Relaxed structures: Ba3SnO

In Ba3SnO, one O atom in 6 was replaced by N or S. All runs used one cell of 30 atoms, in which the atoms and the lattice relaxed.

Ba3SnO (Imma), relaxed in r2SCAN:
{"group": "Imma", "cell": {"a": 7.733, "b": 10.938, "c": 7.742}, "sites": [["Ba", "4e", 0, 0.25, 0.0257], ["Ba", "8g", 0.25, 0.0129, 0.75], ["O", "4a", 0, 0, 0], ["Sn", "4e", 0, 0.25, 0.5007]]}

Ba3SnO (Imma), relaxed in HSE06:
{"group": "Imma", "cell": {"a": 7.728, "b": 10.914, "c": 7.734}, "sites": [["Ba", "4e", 0, 0.25, 0.021], ["Ba", "8g", 0.25, 0.0104, 0.75], ["O", "4a", 0, 0, 0], ["Sn", "4e", 0, 0.25, 0.5003]]}

Ba3SnO (Imma), relaxed in CAM-B3LYP:
{"group": "Imma", "cell": {"a": 7.764, "b": 11.002, "c": 7.801}, "sites": [["Ba", "4e", 0, 0.25, 0.0469], ["Ba", "8g", 0.25, 0.024, 0.75], ["O", "4a", 0, 0, 0], ["Sn", "4e", 0, 0.25, 0.5025]]}

N substituting for O in Ba3SnO (Imma), 1 in 6, relaxed in r2SCAN:
{"group": "C2/m", "cell": {"a": 25.756, "b": 7.738, "c": 10.965, "beta": 115.18}, "sites": [["Ba", "4i", 0.0081, 0, 0.2548], ["Ba", "4i", 0.1598, 0.5, 0.4079], ["Ba", "4i", 0.1728, 0.5, 0.9243], ["Ba", "8j", 0.0818, 0.2468, 0.0699], ["Ba", "8j", 0.0829, 0.2489, 0.5929], ["Ba", "8j", 0.25, 0.2505, 0.7401], ["N", "2a", 0, 0, 0], ["O", "2c", 0, 0, 0.5], ["O", "4i", 0.1655, 0.5, 0.6659], ["O", "4i", 0.1711, 0.5, 0.172], ["Sn", "4i", 0.0002, 0.5, 0.2532], ["Sn", "4i", 0.1677, 0, 0.9159], ["Sn", "4i", 0.168, 0, 0.4189]]}

N substituting for O in Ba3SnO (Imma), 1 in 6, relaxed in PBEsol:
{"group": "C2/m", "cell": {"a": 25.407, "b": 7.622, "c": 10.798, "beta": 115.14}, "sites": [["Ba", "4i", 0.0098, 0, 0.2568], ["Ba", "4i", 0.1587, 0.5, 0.4068], ["Ba", "4i", 0.1738, 0.5, 0.9255], ["Ba", "8j", 0.0819, 0.2472, 0.0677], ["Ba", "8j", 0.0829, 0.2489, 0.5946], ["Ba", "8j", 0.25, 0.2508, 0.7384], ["N", "2a", 0, 0, 0], ["O", "2c", 0, 0, 0.5], ["O", "4i", 0.1654, 0.5, 0.6659], ["O", "4i", 0.1713, 0.5, 0.1725], ["Sn", "4i", 0, 0.5, 0.7473], ["Sn", "4i", 0.1674, 0, 0.9155], ["Sn", "4i", 0.1683, 0, 0.4191]]}

N substituting for O in Ba3SnO (Imma), 1 in 6, relaxed in HSE06:
{"group": "C2/m", "cell": {"a": 25.743, "b": 7.76, "c": 10.915, "beta": 115.09}, "sites": [["Ba", "4i", 0.0077, 0, 0.2545], ["Ba", "4i", 0.1608, 0.5, 0.4089], ["Ba", "4i", 0.1722, 0.5, 0.9239], ["Ba", "8j", 0.0813, 0.2467, 0.0705], ["Ba", "8j", 0.0827, 0.2499, 0.5919], ["Ba", "8j", 0.2499, 0.2499, 0.2582], ["N", "2a", 0, 0, 0], ["O", "2c", 0, 0, 0.5], ["O", "4i", 0.1653, 0.5, 0.6661], ["O", "4i", 0.1714, 0.5, 0.1717], ["Sn", "4i", 0.0006, 0.5, 0.2535], ["Sn", "4i", 0.1679, 0, 0.9164], ["Sn", "4i", 0.1688, 0, 0.4197]]}

S substituting for O in Ba3SnO (Imma), 1 in 6, relaxed in r2SCAN:
{"group": "C2/m", "cell": {"a": 26.106, "b": 7.829, "c": 11.105, "beta": 115.03}, "sites": [["Ba", "4i", 0.0212, 0, 0.7537], ["Ba", "4i", 0.1521, 0.5, 0.8982], ["Ba", "4i", 0.1868, 0.5, 0.4419], ["Ba", "8j", 0.0833, 0.2545, 0.5544], ["Ba", "8j", 0.0906, 0.2641, 0.1217], ["Ba", "8j", 0.248, 0.2467, 0.7736], ["O", "2c", 0, 0, 0.5], ["O", "4i", 0.1656, 0.5, 0.6648], ["O", "4i", 0.1719, 0.5, 0.1748], ["S", "2a", 0, 0, 0], ["Sn", "4i", 0.0007, 0.5, 0.7471], ["Sn", "4i", 0.166, 0, 0.4196], ["Sn", "4i", 0.1709, 0, 0.9238]]}

S substituting for O in Ba3SnO (Imma), 1 in 6, relaxed in PBEsol:
{"group": "C2/m", "cell": {"a": 25.716, "b": 7.716, "c": 10.925, "beta": 115.05}, "sites": [["Ba", "4i", 0.0203, 0, 0.7528], ["Ba", "4i", 0.1536, 0.5, 0.9002], ["Ba", "4i", 0.1859, 0.5, 0.4406], ["Ba", "8j", 0.0834, 0.2545, 0.5562], ["Ba", "8j", 0.0906, 0.2644, 0.1197], ["Ba", "8j", 0.2478, 0.247, 0.7716], ["O", "2c", 0, 0, 0.5], ["O", "4i", 0.1654, 0.5, 0.6644], ["O", "4i", 0.1725, 0.5, 0.1746], ["S", "2a", 0, 0, 0], ["Sn", "4i", 0.001, 0.5, 0.7486], ["Sn", "4i", 0.1658, 0, 0.4191], ["Sn", "4i", 0.1706, 0, 0.9236]]}

S substituting for O in Ba3SnO (Imma), 1 in 6, relaxed in HSE06:
{"group": "C2/m", "cell": {"a": 26.091, "b": 7.826, "c": 11.087, "beta": 115.01}, "sites": [["Ba", "4i", 0.0206, 0, 0.7532], ["Ba", "4i", 0.1523, 0.5, 0.8975], ["Ba", "4i", 0.1865, 0.5, 0.442], ["Ba", "8j", 0.0834, 0.2545, 0.5547], ["Ba", "8j", 0.0904, 0.2637, 0.1208], ["Ba", "8j", 0.2483, 0.2463, 0.7737], ["O", "2c", 0, 0, 0.5], ["O", "4i", 0.1656, 0.5, 0.6647], ["O", "4i", 0.1715, 0.5, 0.1747], ["S", "2a", 0, 0, 0], ["Sn", "4i", 0.0007, 0.5, 0.7472], ["Sn", "4i", 0.166, 0, 0.4197], ["Sn", "4i", 0.1708, 0, 0.9232]]}

S substituting for O in Ba3SnO (Imma), 1 in 6, relaxed in CAM-B3LYP:
{"group": "C2/m", "cell": {"a": 26.219, "b": 7.864, "c": 11.164, "beta": 115.02}, "sites": [["Ba", "4i", 0.0224, 0, 0.7553], ["Ba", "4i", 0.1503, 0.5, 0.8965], ["Ba", "4i", 0.188, 0.5, 0.4434], ["Ba", "8j", 0.0832, 0.2543, 0.5522], ["Ba", "8j", 0.0904, 0.2632, 0.1245], ["Ba", "8j", 0.2482, 0.2466, 0.7764], ["O", "2c", 0, 0, 0.5], ["O", "4i", 0.1659, 0.5, 0.6651], ["O", "4i", 0.171, 0.5, 0.1746], ["S", "2a", 0, 0, 0], ["Sn", "4i", 0.0005, 0.5, 0.7462], ["Sn", "4i", 0.1661, 0, 0.4204], ["Sn", "4i", 0.1709, 0, 0.9232]]}
